Relaxed point defects in CuMgSn2SiAs5 (P1)

Each is one defect in a periodic cell, named by the atoms that it adds and removes. Nearby atoms may have rearranged, and its site needn't be the most stable one. Unless it was free, the lattice is the bulk crystal's, which may come from another functional.

One Cu vacancy (As30Cu5Mg6Si6Sn12), relaxed in r2SCAN:
59
Lattice="-3.6572 2.9883 -9.8589 -3.5926 -9.0985 -4.9232 -20.2648 0.9549 -14.7812" pbc="T T T"
As -23.759 -4.336 -26.218
Cu -25.091 -3.115 -24.646
As -23.946 -1.037 -24.451
Mg -21.485 -1.346 -23.698
As -21.55 -6.03 -23.563
Sn -22.603 -4.57 -21.564
Sn -21.463 2.506 -21.634
As -21.328 -2.297 -21.269
Si -19.09 -2.825 -20.717
As -17.829 -0.855 -20.427
Cu -22.67 -1.075 -19.704
As -22.858 -6.208 -19.566
As -15.598 -6.082 -19.524
As -21.493 0.988 -19.518
Mg -20.366 -6.379 -18.802
Mg -19.053 0.651 -18.666
As -19.151 -4.005 -18.631
Sn -16.681 -4.498 -17.766
Sn -15.496 2.572 -17.762
As -15.563 -2.073 -17.536
Sn -20.169 -2.46 -16.675
Sn -13.079 -2.544 -16.676
As -11.816 -0.273 -16.336
As -18.929 -0.209 -16.188
Si -17.864 -7.854 -15.803
Si -16.686 -0.794 -15.834
As -9.331 -5.972 -15.556
As -16.593 -5.886 -15.53
As -15.426 1.184 -15.523
Cu -14.337 -6.101 -14.781
Cu -13.171 0.95 -14.788
As -13.125 -4.067 -14.563
Mg -10.619 -4.414 -13.9
Mg -9.544 2.717 -13.84
As -16.682 -1.958 -13.724
As -9.579 -1.972 -13.723
Sn -7.098 -2.481 -12.867
Sn -14.239 -2.473 -12.82
As -14.343 -7.075 -12.6
As -13.171 -0.026 -12.611
Sn -11.842 -7.538 -11.77
Sn -10.677 -0.502 -11.776
As -10.546 -5.288 -11.423
As -9.413 1.761 -11.415
Si -8.301 -5.844 -10.879
Si -7.157 1.278 -10.89
As -7.082 -3.841 -10.604
Cu -11.906 -4.092 -9.858
As -10.765 -2.014 -9.658
Mg -8.3 -2.305 -8.905
As -8.346 -6.993 -8.776
As -7.18 0.08 -8.801
Sn -5.901 -7.506 -7.869
Sn -4.706 -0.36 -7.909
As -3.649 2.098 -7.77
As -4.816 -5.05 -7.69
Si -5.907 -3.781 -5.955
As -4.654 -1.797 -5.691
As -2.411 -3.014 -2.748
